Relaxed point defects in LaErAl4 (R-3m)

Each is one defect in a periodic cell, named by the atoms that it adds and removes. Nearby atoms may have rearranged, and its site needn't be the most stable one. Unless it was free, the lattice is the bulk crystal's, which may come from another functional.

One interstitial H atom (Al8Er2HLa2), relaxed in r2SCAN with the lattice free:
13
Lattice="5.6159 0.028 -0.0088 8.3996 -4.8495 -0.0176 -22.3848 12.9239 -9.2264" pbc="T T T"
Er -11.095 9.649 -8.761
Al -9.753 7.162 -7.148
Al -6.948 7.255 -7.111
Al -13.886 9.703 -7.139
H -9.97 9 -7.043
La -2.763 4.839 -5.25
Al -5.545 6.445 -4.711
La 0.063 3.207 -4.101
Al 1.455 0.787 -2.292
Al 4.241 0.795 -2.305
Al -2.761 3.184 -2.283
Er 8.452 -1.636 -0.672
Al 5.667 -0.028 -0.1
